Relaxed crystal structures

Rh8Sn13Te12 (R-3), relaxed in r2SCAN+rVV10:
{"group": "R-3", "cell": {"a": 13.23, "c": 16.308}, "sites": [["Rh", "6c", 0, 0, 0.2551], ["Rh", "18f", 0.3342, 0.1668, 0.4154], ["Sn", "18f", 0.8387, 0.0007, 0.1631], ["Sn", "18f", 0.9448, 0.2177, 0.555], ["Sn", "3a", 0, 0, 0], ["Te", "18f", 0.9355, 0.2118, 0.0645], ["Te", "18f", 0.836, 0.0156, 0.6642]]}

Rh3Si2Te4 (P21/c), relaxed in r2SCAN+rVV10:
{"group": "P2_1/c", "cell": {"a": 9.075, "b": 6.341, "c": 6.351, "beta": 98.39}, "sites": [["Rh", "4e", 0.136, 0.0133, 0.9115], ["Rh", "2d", 0.5, 0.5, 0], ["Si", "4e", 0.0867, 0.15, 0.25], ["Te", "4e", 0.2213, 0.6164, 0.0437], ["Te", "4e", 0.4058, 0.1315, 0.1114]]}

CrRh2Te4 (C2/m), relaxed in r2SCAN+rVV10:
{"group": "I2/m", "cell": {"a": 7.001, "b": 4.026, "c": 11.347, "beta": 90.66}, "sites": [["Cr", "2a", 0, 0, 0], ["Rh", "4i", 0.9897, 0, 0.2535], ["Te", "4i", 0.3318, 0, 0.3675], ["Te", "4i", 0.3363, 0, 0.8691]]}

Rh2ZrTe4 (C2/m), relaxed in r2SCAN+rVV10:
{"group": "I2/m", "cell": {"a": 7.113, "b": 3.939, "c": 12.231, "beta": 89.25}, "sites": [["Zr", "2a", 0, 0, 0], ["Rh", "4i", 0.9897, 0, 0.2501], ["Te", "4i", 0.3186, 0, 0.3642], ["Te", "4i", 0.3315, 0, 0.8604]]}

ScRh2Te4 (C2/m), relaxed in r2SCAN:
{"group": "I2/m", "cell": {"a": 7.133, "b": 4.035, "c": 12.088, "beta": 89.01}, "sites": [["Sc", "2a", 0, 0, 0], ["Rh", "4i", 0.9899, 0, 0.2469], ["Te", "4i", 0.3195, 0, 0.3655], ["Te", "4i", 0.3353, 0, 0.8576]]}

Rh2VTe4 (C2/m), relaxed in r2SCAN:
{"group": "I2/m", "cell": {"a": 7.019, "b": 4.048, "c": 11.39, "beta": 90.42}, "sites": [["V", "2a", 0, 0, 0], ["Rh", "4i", 0.9892, 0, 0.2522], ["Te", "4i", 0.3309, 0, 0.3693], ["Te", "4i", 0.3341, 0, 0.8681]]}

Rh2TiTe4 (C2/m), relaxed in r2SCAN:
{"group": "I2/m", "cell": {"a": 7.058, "b": 3.966, "c": 11.881, "beta": 89.46}, "sites": [["Ti", "2a", 0, 0, 0], ["Rh", "4i", 0.9913, 0, 0.2537], ["Te", "4i", 0.3282, 0, 0.3654], ["Te", "4i", 0.3266, 0, 0.8637]]}

Rh3TiTe6 (C2/m), relaxed in r2SCAN+rVV10:
{"group": "C2/m", "cell": {"a": 21.057, "b": 3.969, "c": 8.992, "beta": 141}, "sites": [["Ti", "2a", 0, 0, 0], ["Rh", "4i", 0.1649, 0, 0.506], ["Rh", "2d", 0, 0.5, 0.5], ["Te", "4i", 0.6466, 0, 0.2646], ["Te", "4i", 0.978, 0, 0.269], ["Te", "4i", 0.3097, 0, 0.2542]]}

Rh2TiTe4 (C2/m), relaxed in r2SCAN+rVV10:
{"group": "I2/m", "cell": {"a": 7.04, "b": 3.962, "c": 11.713, "beta": 89.82}, "sites": [["Ti", "2a", 0, 0, 0], ["Rh", "4i", 0.9904, 0, 0.2533], ["Te", "4i", 0.3269, 0, 0.3664], ["Te", "4i", 0.3293, 0, 0.8657]]}

Rh3Si2Te4 (P21/c), relaxed in r2SCAN:
{"group": "P2_1/c", "cell": {"a": 9.12, "b": 6.362, "c": 6.371, "beta": 98.44}, "sites": [["Rh", "4e", 0.1356, 0.0139, 0.9109], ["Rh", "2d", 0.5, 0.5, 0], ["Si", "4e", 0.0863, 0.1498, 0.2491], ["Te", "4e", 0.2212, 0.6158, 0.0429], ["Te", "4e", 0.406, 0.1314, 0.1109]]}

Rh3Si2Te4 (P21/c), relaxed in r2SCAN+rVV10:
{"group": "P2_1/c", "cell": {"a": 9.099, "b": 6.34, "c": 6.453, "beta": 92.35}, "sites": [["Rh", "4e", 0.1329, 0.0176, 0.1275], ["Rh", "2d", 0.5, 0, 0.5], ["Si", "4e", 0.0903, 0.1455, 0.7795], ["Te", "4e", 0.2146, 0.6195, 0.0139], ["Te", "4e", 0.4141, 0.1343, 0.1322]]}

Rh3Si2Te4 (Pbca), relaxed in r2SCAN+rVV10:
{"group": "Pbca", "cell": {"a": 6.256, "b": 6.209, "c": 18.708}, "sites": [["Rh", "4a", 0, 0, 0], ["Rh", "8c", 0.5187, 0.0097, 0.1752], ["Si", "8c", 0.8645, 0.1413, 0.2134], ["Te", "8c", 0.1173, 0.9005, 0.1347], ["Te", "8c", 0.6257, 0.8748, 0.0458]]}

Rh7Si6Te8 (P21/c), relaxed in r2SCAN:
{"group": "P2_1/c", "cell": {"a": 20.617, "b": 6.316, "c": 6.328, "beta": 93.67}, "sites": [["Rh", "4e", 0.0595, 0.0115, 0.13], ["Rh", "4e", 0.2207, 0.5118, 0.1632], ["Rh", "4e", 0.3397, 0.4877, 0.9529], ["Rh", "2b", 0.5, 0, 0], ["Si", "4e", 0.0385, 0.1517, 0.7799], ["Si", "4e", 0.2415, 0.6512, 0.8216], ["Si", "4e", 0.3181, 0.3496, 0.2971], ["Te", "4e", 0.097, 0.6143, 0.027], ["Te", "4e", 0.183, 0.1143, 0.0447], ["Te", "4e", 0.3775, 0.8848, 0.0748], ["Te", "4e", 0.4582, 0.3692, 0.1222]]}

Rh7Si6Te8 (P21/c), relaxed in r2SCAN+rVV10:
{"group": "P2_1/c", "cell": {"a": 20.519, "b": 6.298, "c": 6.309, "beta": 93.65}, "sites": [["Rh", "4e", 0.0597, 0.0112, 0.1294], ["Rh", "4e", 0.2207, 0.5115, 0.1622], ["Rh", "4e", 0.34, 0.4882, 0.9531], ["Rh", "2b", 0.5, 0, 0], ["Si", "4e", 0.0387, 0.1519, 0.7791], ["Si", "4e", 0.2414, 0.6513, 0.8204], ["Si", "4e", 0.3183, 0.3494, 0.2976], ["Te", "4e", 0.097, 0.6147, 0.026], ["Te", "4e", 0.183, 0.1148, 0.0435], ["Te", "4e", 0.3777, 0.8842, 0.0754], ["Te", "4e", 0.4582, 0.3689, 0.1225]]}
